Relaxed structures: Ca3SeTe2

In Ca3SeTe2, every Ca atom was replaced by Ba or Pb. Each began in the structure of Ca3SeTe2, and the atoms and the lattice relaxed within its symmetry.

Pb3SeTe2 (P-6m2), relaxed in PBEsol (Quantum ESPRESSO):
{"group": "P-6m2", "cell": {"a": 4.383, "c": 11.502}, "sites": [["Pb", "1b", 0, 0, 0.5], ["Pb", "2h", "1/3", "2/3", 0.1553], ["Se", "1a", 0, 0, 0], ["Te", "2i", "2/3", "1/3", 0.3253]]}

Pb3SeTe2 (P-6m2), held on the lattice of Ca3SeTe2, relaxed in PBEsol (Quantum ESPRESSO):
{"group": "P-6m2", "cell": {"a": 4.273, "c": 11.174}, "sites": [["Pb", "1b", 0, 0, 0.5], ["Pb", "2h", "1/3", "2/3", 0.1552], ["Se", "1a", 0, 0, 0], ["Te", "2i", "2/3", "1/3", 0.3249]]}
